Relaxed structures from a DFT study of Sb on Si's site at the perfect screw dislocation in Si (Fd-3m)

They can include metastable forms and reference structures, such as a clean host or a free molecule. Learned potentials proposed many of the starting structures, and made any amorphous part.

The defect in the dipole's cell (SbSi575, net moment 0.7 μB), relaxed in r2SCAN:
576
Lattice="20.3435 -18.8596 1.9249 19.8426 18.8596 -1.9245 0 0 15.3992" pbc="T T T"
Si 28.889 9.818 -0.951
Si 13.287 8.964 -0.694
Si 26.655 9.077 -0.731
Si 13.28 6.609 -0.627
Si 15.507 9.77 -0.555
Si 24.413 13.011 -0.574
Si 17.764 5.875 -0.461
Si 24.436 5.928 -0.528
Si 19.975 9.038 -0.494
Si 22.196 9.845 -0.535
Si 15.51 12.127 -0.523
Si 22.192 12.203 -0.485
Si 19.982 6.682 -0.45
Si 17.728 12.931 -0.447
Si 17.79 3.521 -0.32
Si 17.708 15.286 -0.315
Si 19.918 16.104 -0.293
Si 13.568 -0.452 0.049
Si 15.733 0.364 -0.029
Si 39.067 0.387 0.008
Si 19.854 18.456 -0.045
Si 5.596 0.443 0.081
Si 24.641 -3.505 0.394
Si 13.502 -2.811 0.361
Si 28.664 0.649 0.42
Si 5.484 2.787 0.36
Si 34.542 3.49 0.397
Si 26.865 -2.7 0.541
Si 32.317 2.695 0.536
Si 11.318 -3.7 0.646
Si 7.716 3.508 0.608
Si 11.305 -6.018 0.721
Si 7.71 5.883 0.703
Si 29.144 -6.677 0.838
Si 30.012 6.679 0.857
Si 30.02 9.037 0.928
Si 9.053 -6.683 1.046
Si 9.925 6.65 1.049
Si 9.927 9.013 0.968
Si 31.366 -5.924 1.184
Si 27.756 6.03 1.186
Si 12.164 9.752 1.19
Si 25.544 9.854 1.241
Si 31.368 -3.551 1.295
Si 27.735 3.716 1.274
Si 14.411 5.842 1.344
Si 25.545 12.217 1.301
Si 6.764 -2.662 1.378
Si 12.203 2.678 1.35
Si 16.633 6.643 1.438
Si 23.321 6.709 1.407
Si 16.629 8.999 1.387
Si 23.318 9.066 1.373
Si 18.849 9.804 1.43
Si 14.388 12.907 1.39
Si 4.546 -3.486 1.5
Si 33.597 -2.81 1.526
Si 25.557 2.798 1.538
Si 14.425 3.485 1.492
Si 21.103 5.903 1.483
Si 18.844 12.159 1.472
Si 21.06 12.967 1.463
Si 10.284 -0.548 1.603
Si 18.913 2.735 1.638
Si 21.124 3.548 1.616
Si 21.033 15.321 1.603
Si 33.515 -0.47 1.85
Si 23.317 -0.383 1.924
Si 2.2 0.417 1.906
Si 12.404 0.355 1.883
Si 18.984 0.385 1.903
Si 25.477 0.437 1.857
Si 35.73 0.362 1.918
Si 16.778 -0.432 1.954
Si 6.676 -0.338 2.028
Si 19.157 -16.122 2.184
Si 21.368 -15.305 2.204
Si 21.274 -3.541 2.207
Si 16.83 -2.784 2.186
Si 21.346 -12.95 2.335
Si 19.086 -6.699 2.339
Si 21.304 -5.895 2.348
Si 14.618 -3.588 2.291
Si 23.485 -2.725 2.254
Si 35.659 2.706 2.274
Si 4.359 3.576 2.285
Si 16.885 -12.213 2.378
Si 23.565 -12.148 2.408
Si 16.875 -9.856 2.427
Si 23.563 -9.79 2.439
Si 19.096 -9.055 2.383
Si 14.63 -5.942 2.422
Si 14.662 -13.01 2.472
Si 25.788 -6.629 2.511
Si 10.154 -2.771 2.513
Si 12.412 -9.086 2.628
Si 25.784 -8.985 2.576
Si 12.415 -6.738 2.633
Si 28.037 -3.496 2.582
Si 31.155 3.499 2.581
Si 28.025 -5.866 2.699
Si 8.812 2.868 2.655
Si 31.15 5.861 2.708
Si 8.71 0.562 2.932
Si 28.772 0.588 2.897
Si 28.891 9.834 2.906
Si 7.934 -5.865 3.037
Si 11.059 5.848 3.042
Si 32.518 -6.758 3.108
Si 28.902 2.898 3.111
Si 7.946 -3.496 3.155
Si 30.244 -2.773 3.22
Si 11.06 3.482 3.184
Si 13.286 6.628 3.228
Si 26.652 6.734 3.168
Si 13.283 8.988 3.162
Si 26.658 9.087 3.15
Si 24.434 5.936 3.332
Si 15.508 9.776 3.296
Si 22.193 9.838 3.313
Si 15.506 12.131 3.326
Si 24.41 13.001 3.265
Si 34.722 -3.598 3.446
Si 17.757 5.868 3.386
Si 19.977 6.676 3.397
Si 19.973 9.032 3.354
Si 22.19 12.195 3.362
Si 17.724 12.936 3.404
Si 36.933 -2.788 3.549
Si 3.398 -2.717 3.481
Si 15.563 2.697 3.474
Si 17.779 3.512 3.526
Si 24.446 3.581 3.461
Si 17.702 15.292 3.537
Si 22.237 2.769 3.565
Si 19.912 16.107 3.561
Si 26.739 -0.342 3.736
Si 3.244 -0.378 3.821
Si 36.892 -0.435 3.791
Si 15.604 0.356 3.829
Si 22.275 0.419 3.835
Si 39.094 0.386 3.838
Si 19.842 18.457 3.831
Si 13.379 -0.459 3.931
Si 20.09 -0.404 3.86
Si 5.407 0.439 3.899
Si 32.501 0.365 3.866
Si 22.493 -16.093 4.103
Si 18.033 -15.343 4.144
Si 17.948 -3.57 4.126
Si 20.159 -2.755 4.103
Si 30.387 -0.554 4.142
Si 24.631 -3.491 4.24
Si 13.489 -2.802 4.21
Si 5.47 2.796 4.211
Si 18.006 -12.986 4.282
Si 24.686 -12.93 4.336
Si 20.226 -12.179 4.27
Si 20.219 -9.822 4.31
Si 22.441 -9.018 4.35
Si 15.753 -6.725 4.335
Si 22.435 -6.66 4.298
Si 17.97 -5.924 4.258
Si 34.522 3.492 4.26
Si 13.539 -12.235 4.443
Si 15.756 -9.081 4.368
Si 24.658 -5.853 4.392
Si 26.85 -2.67 4.36
Si 32.301 2.687 4.407
Si 26.909 -12.151 4.505
Si 13.537 -9.882 4.507
Si 26.91 -9.796 4.516
Si 11.257 -3.523 4.46
Si 7.656 3.684 4.494
Si 11.264 -5.897 4.558
Si 7.669 6.003 4.567
Si 29.149 -6.688 4.687
Si 30.016 6.662 4.699
Si 29.14 -9.047 4.762
Si 9.931 9.022 4.817
Si 30.017 9.023 4.772
Si 9.049 -6.663 4.905
Si 9.922 6.664 4.894
Si 31.402 -6.025 5.011
Si 27.795 5.907 5.043
Si 31.419 -3.704 5.082
Si 27.796 3.539 5.143
Si 12.163 9.766 5.06
Si 25.528 9.88 5.094
Si 6.774 -2.694 5.199
Si 12.214 2.649 5.228
Si 14.411 5.829 5.192
Si 16.63 8.997 5.235
Si 23.312 9.069 5.226
Si 25.53 12.232 5.157
Si 14.389 12.907 5.246
Si 4.553 -3.502 5.337
Si 14.434 3.467 5.347
Si 21.094 5.908 5.333
Si 16.633 6.638 5.289
Si 23.311 6.712 5.26
Si 18.852 9.803 5.279
Si 18.848 12.16 5.318
Si 21.067 12.971 5.311
Si 33.604 -2.815 5.373
Si 25.571 2.791 5.386
Si 21.044 15.327 5.448
Si 8.69 0.533 5.452
Si 18.904 2.736 5.486
Si 21.114 3.553 5.466
Si 33.668 -0.458 5.692
Si 6.572 -0.37 5.733
Si 18.962 0.385 5.733
Si 25.658 0.446 5.669
Si 16.774 -0.435 5.759
Si 23.441 -0.374 5.763
Si 2.203 0.416 5.806
Si 35.833 0.361 5.767
Si 12.3 0.324 5.878
Si 19.166 -16.124 6.03
Si 16.823 -2.785 6.027
Si 21.377 -15.313 6.05
Si 14.613 -3.593 6.136
Si 21.283 -3.532 6.061
Si 23.498 -2.717 6.11
Si 35.676 2.701 6.113
Si 4.356 3.575 6.142
Si 21.352 -12.958 6.183
Si 16.882 -12.21 6.23
Si 19.097 -9.05 6.235
Si 19.089 -6.695 6.192
Si 21.309 -5.888 6.2
Si 14.66 -13.011 6.332
Si 23.571 -12.155 6.258
Si 16.875 -9.853 6.28
Si 23.563 -9.799 6.288
Si 14.629 -5.947 6.263
Si 25.791 -9.019 6.419
Si 12.406 -6.728 6.436
Si 25.784 -6.657 6.353
Si 28.006 -3.508 6.395
Si 8.821 2.755 6.361
Si 31.124 3.488 6.444
Si 12.405 -9.084 6.45
Si 28.009 -5.874 6.538
Si 10.163 -2.881 6.507
Si 31.135 5.856 6.563
Si 30.366 -0.582 6.659
Si 10.266 -0.575 6.783
Si 28.889 9.82 6.75
Si 7.917 -5.859 6.896
Si 30.254 -2.891 6.919
Si 11.043 5.845 6.884
Si 32.513 -6.742 6.99
Si 7.916 -3.494 7.034
Si 11.029 3.477 7.005
Si 26.647 6.735 6.969
Si 13.288 8.96 7.004
Si 26.654 9.082 6.972
Si 28.91 2.774 7.072
Si 13.281 6.606 7.072
Si 15.507 9.768 7.145
Si 24.413 13.013 7.128
Si 17.763 5.875 7.239
Si 24.435 5.93 7.173
Si 19.975 9.039 7.207
Si 22.195 9.846 7.166
Si 15.51 12.125 7.174
Si 22.191 12.203 7.216
Si 34.72 -3.6 7.295
Si 3.418 -2.719 7.323
Si 15.58 2.705 7.334
Si 24.446 3.575 7.304
Si 19.981 6.683 7.252
Si 17.728 12.929 7.252
Si 36.929 -2.788 7.406
Si 22.234 2.767 7.405
Si 17.79 3.522 7.381
Si 17.708 15.284 7.382
Si 19.917 16.103 7.406
Si 32.4 0.324 7.561
Si 22.277 0.415 7.64
Si 3.376 -0.376 7.68
Si 20.074 -0.404 7.688
Si 26.648 -0.377 7.699
Si 36.885 -0.439 7.674
Si 15.732 0.364 7.673
Si 39.071 0.387 7.706
Si 19.857 18.455 7.652
Si 13.568 -0.452 7.75
Si 5.599 0.443 7.781
Si 20.151 -2.754 7.95
Si 28.763 0.545 7.937
Si 22.488 -16.091 7.964
Si 18.042 -15.338 7.988
Si 17.94 -3.565 7.973
Si 18.011 -12.984 8.128
Si 20.229 -12.179 8.115
Si 22.433 -6.666 8.147
Si 17.963 -5.921 8.107
Si 24.637 -3.51 8.09
Si 13.503 -2.81 8.061
Si 5.485 2.787 8.059
Si 34.524 3.472 8.094
Si 24.688 -12.93 8.195
Si 20.22 -9.824 8.157
Si 15.75 -9.08 8.219
Si 22.441 -9.021 8.197
Si 15.743 -6.723 8.186
Si 24.656 -5.868 8.237
Si 26.857 -2.703 8.223
Si 32.306 2.647 8.218
Si 13.524 -12.226 8.294
Si 11.318 -3.699 8.346
Si 7.717 3.508 8.308
Si 26.904 -12.132 8.403
Si 13.522 -9.862 8.354
Si 26.907 -9.782 8.393
Si 11.305 -6.017 8.422
Si 7.71 5.883 8.402
Si 29.146 -6.679 8.529
Si 29.144 -9.041 8.613
Si 30.013 6.675 8.553
Si 30.02 9.033 8.626
Si 9.053 -6.681 8.747
Si 9.925 6.65 8.748
Si 9.926 9.013 8.665
Si 31.369 -5.931 8.867
Si 31.376 -3.565 8.938
Si 27.761 6.01 8.876
Si 12.165 9.75 8.886
Si 25.544 9.854 8.944
Si 27.75 3.69 8.951
Si 14.41 5.844 9.045
Si 25.545 12.218 9.003
Si 6.764 -2.662 9.079
Si 12.203 2.679 9.05
Si 16.632 6.644 9.139
Si 23.321 6.71 9.109
Si 16.628 9 9.087
Si 23.318 9.067 9.074
Si 18.849 9.805 9.131
Si 14.387 12.905 9.088
Si 4.546 -3.485 9.201
Si 33.595 -2.812 9.22
Si 25.566 2.795 9.232
Si 14.424 3.486 9.193
Si 21.103 5.904 9.184
Si 18.843 12.159 9.172
Si 21.059 12.967 9.163
Si 10.284 -0.547 9.304
Si 18.914 2.735 9.34
Si 21.125 3.548 9.318
Si 21.032 15.321 9.303
Si 33.505 -0.465 9.489
Si 25.496 0.434 9.541
Si 23.331 -0.383 9.618
Si 2.202 0.417 9.605
Si 12.403 0.355 9.584
Si 18.984 0.385 9.607
Si 35.722 0.359 9.599
Si 16.778 -0.431 9.656
Si 6.676 -0.338 9.729
Si 19.158 -16.122 9.883
Si 21.368 -15.305 9.904
Si 21.275 -3.542 9.907
Si 16.83 -2.784 9.887
Si 21.345 -12.951 10.034
Si 19.085 -6.701 10.038
Si 21.304 -5.896 10.047
Si 14.618 -3.588 9.991
Si 23.485 -2.726 9.951
Si 35.655 2.701 9.968
Si 4.36 3.576 9.985
Si 16.879 -12.22 10.077
Si 23.564 -12.149 10.108
Si 16.872 -9.861 10.126
Si 23.562 -9.792 10.138
Si 19.094 -9.058 10.082
Si 14.63 -5.943 10.122
Si 14.655 -13.024 10.169
Si 25.785 -6.634 10.207
Si 10.153 -2.77 10.213
Si 12.412 -9.088 10.327
Si 25.783 -8.989 10.274
Si 12.415 -6.739 10.333
Si 28.027 -3.509 10.258
Si 31.157 3.487 10.259
Si 28.023 -5.875 10.391
Si 28.772 0.573 10.435
Si 8.812 2.869 10.355
Si 31.151 5.851 10.403
Si 8.709 0.563 10.632
Si 28.892 9.831 10.605
Si 7.934 -5.864 10.738
Si 11.059 5.85 10.742
Si 32.518 -6.762 10.794
Si 28.913 2.868 10.786
Si 26.662 9.077 10.847
Si 7.946 -3.496 10.855
Si 30.254 -2.834 10.869
Si 11.06 3.483 10.883
Si 13.284 6.632 10.929
Si 26.659 6.72 10.86
Si 13.281 8.994 10.863
Si 24.438 5.933 11.03
Si 15.507 9.777 10.996
Si 22.193 9.838 11.013
Si 15.504 12.133 11.026
Si 24.41 13.001 10.966
Si 34.721 -3.599 11.139
Si 17.757 5.868 11.087
Si 19.976 6.676 11.097
Si 19.972 9.032 11.054
Si 22.189 12.195 11.062
Si 17.722 12.937 11.104
Si 36.933 -2.79 11.246
Si 3.397 -2.717 11.182
Si 15.563 2.698 11.175
Si 17.779 3.512 11.226
Si 24.453 3.578 11.155
Si 17.7 15.293 11.236
Si 22.244 2.767 11.263
Si 19.91 16.107 11.261
Si 26.773 -0.349 11.409
Si 3.243 -0.377 11.522
Si 36.891 -0.437 11.474
Si 15.603 0.356 11.53
Si 22.289 0.417 11.531
Si 32.544 0.377 11.53
Si 39.093 0.385 11.531
Si 19.836 18.456 11.529
Si 30.435 -0.579 11.561
Si 13.378 -0.459 11.632
Si 20.1 -0.404 11.559
Si 5.407 0.439 11.6
Si 22.494 -16.093 11.802
Si 18.03 -15.345 11.842
Si 17.95 -3.57 11.826
Si 20.161 -2.755 11.803
Si 24.634 -3.494 11.935
Si 13.489 -2.802 11.91
Si 5.471 2.797 11.911
Si 18.004 -12.988 11.98
Si 24.686 -12.931 12.035
Si 20.225 -12.18 11.969
Si 20.217 -9.823 12.009
Si 22.44 -9.02 12.049
Si 15.753 -6.726 12.034
Si 22.434 -6.661 11.996
Si 17.971 -5.924 11.957
Si 26.856 -2.678 12.044
Si 34.521 3.49 11.957
Si 13.538 -12.24 12.14
Si 15.755 -9.082 12.067
Si 24.658 -5.857 12.089
Si 32.295 2.69 12.099
Si 26.91 -12.152 12.205
Si 13.537 -9.886 12.205
Si 26.91 -9.797 12.215
Si 11.257 -3.524 12.16
Si 7.656 3.686 12.195
Si 11.264 -5.899 12.257
Si 7.669 6.005 12.268
Si 29.147 -6.689 12.383
Si 30.018 6.655 12.395
Si 29.14 -9.048 12.461
Si 9.93 9.026 12.518
Si 30.018 9.018 12.47
Si 9.049 -6.666 12.604
Si 9.922 6.667 12.594
Si 31.406 -6.039 12.702
Si 27.802 5.89 12.738
Si 31.431 -3.718 12.757
Si 27.806 3.514 12.831
Si 12.161 9.774 12.763
Si 25.531 9.875 12.79
Si 6.773 -2.693 12.898
Si 12.213 2.649 12.928
Si 14.41 5.831 12.892
Si 16.629 8.998 12.935
Si 23.313 9.067 12.924
Si 25.531 12.228 12.855
Si 14.388 12.909 12.948
Si 4.552 -3.502 13.038
Si 14.433 3.469 13.046
Si 21.096 5.906 13.032
Si 16.632 6.639 12.989
Si 23.314 6.71 12.958
Si 18.851 9.804 12.979
Si 18.847 12.161 13.018
Si 21.067 12.971 13.01
Si 33.61 -2.818 13.073
Si 25.577 2.788 13.082
Si 21.043 15.327 13.148
Si 8.69 0.533 13.153
Si 18.906 2.736 13.184
Si 21.117 3.552 13.163
Si 33.693 -0.457 13.371
Si 6.571 -0.37 13.433
Si 18.966 0.384 13.43
Si 25.688 0.444 13.354
Si 16.777 -0.435 13.457
Si 23.461 -0.375 13.458
Si 2.199 0.415 13.506
Si 35.853 0.365 13.456
Si 12.299 0.324 13.577
Si 19.165 -16.126 13.727
Si 21.376 -15.315 13.749
Si 16.823 -2.785 13.726
Si 14.613 -3.594 13.836
Si 21.288 -3.531 13.761
Si 23.506 -2.717 13.809
Si 35.678 2.704 13.81
Si 4.356 3.574 13.841
Si 21.35 -12.959 13.882
Si 16.881 -12.211 13.929
Si 19.097 -9.051 13.934
Si 19.091 -6.694 13.892
Si 21.311 -5.888 13.899
Si 14.658 -13.012 14.03
Si 23.569 -12.158 13.958
Si 16.875 -9.854 13.979
Si 23.56 -9.803 13.988
Si 14.629 -5.948 13.962
Si 12.405 -9.087 14.149
Si 25.787 -9.027 14.119
Si 12.406 -6.73 14.135
Si 25.773 -6.668 14.053
Si 27.971 -3.535 14.095
Si 8.82 2.756 14.061
Si 31.123 3.488 14.148
Si 27.998 -5.896 14.24
Si 10.163 -2.881 14.206
Sb 30.329 -0.537 14.307
Si 31.133 5.858 14.265
Si 10.266 -0.576 14.482
Si 7.918 -5.86 14.595
Si 30.239 -3.051 14.628
Si 11.042 5.846 14.584
Si 32.509 -6.73 14.696
Si 7.916 -3.496 14.733
Si 11.029 3.478 14.705
Si 26.65 6.729 14.663
Si 28.9 2.809 14.802
Si 34.721 -3.598 14.999
Si 3.417 -2.719 15.023
Si 15.58 2.705 15.032
Si 24.448 3.573 15.001
Si 36.929 -2.786 15.108
Si 22.236 2.766 15.103
Si 22.285 0.413 15.334
Si 32.557 0.397 15.297
Si 3.373 -0.376 15.38
Si 20.078 -0.404 15.383
Si 26.628 -0.375 15.417
Si 36.879 -0.438 15.379
Si 20.153 -2.754 15.648
Si 22.487 -16.091 15.663
Si 18.044 -15.337 15.686
Si 17.941 -3.565 15.672
Si 18.013 -12.983 15.827
Si 20.231 -12.178 15.814
Si 22.435 -6.663 15.847
Si 17.964 -5.921 15.806
Si 24.687 -12.93 15.895
Si 20.221 -9.823 15.857
Si 15.75 -9.08 15.918
Si 22.442 -9.02 15.897
Si 15.744 -6.723 15.885
Si 24.659 -5.865 15.939
Si 13.525 -12.226 15.994
Si 26.903 -12.132 16.104
Si 13.521 -9.862 16.053
Si 26.907 -9.782 16.095
Si 29.144 -9.04 16.315
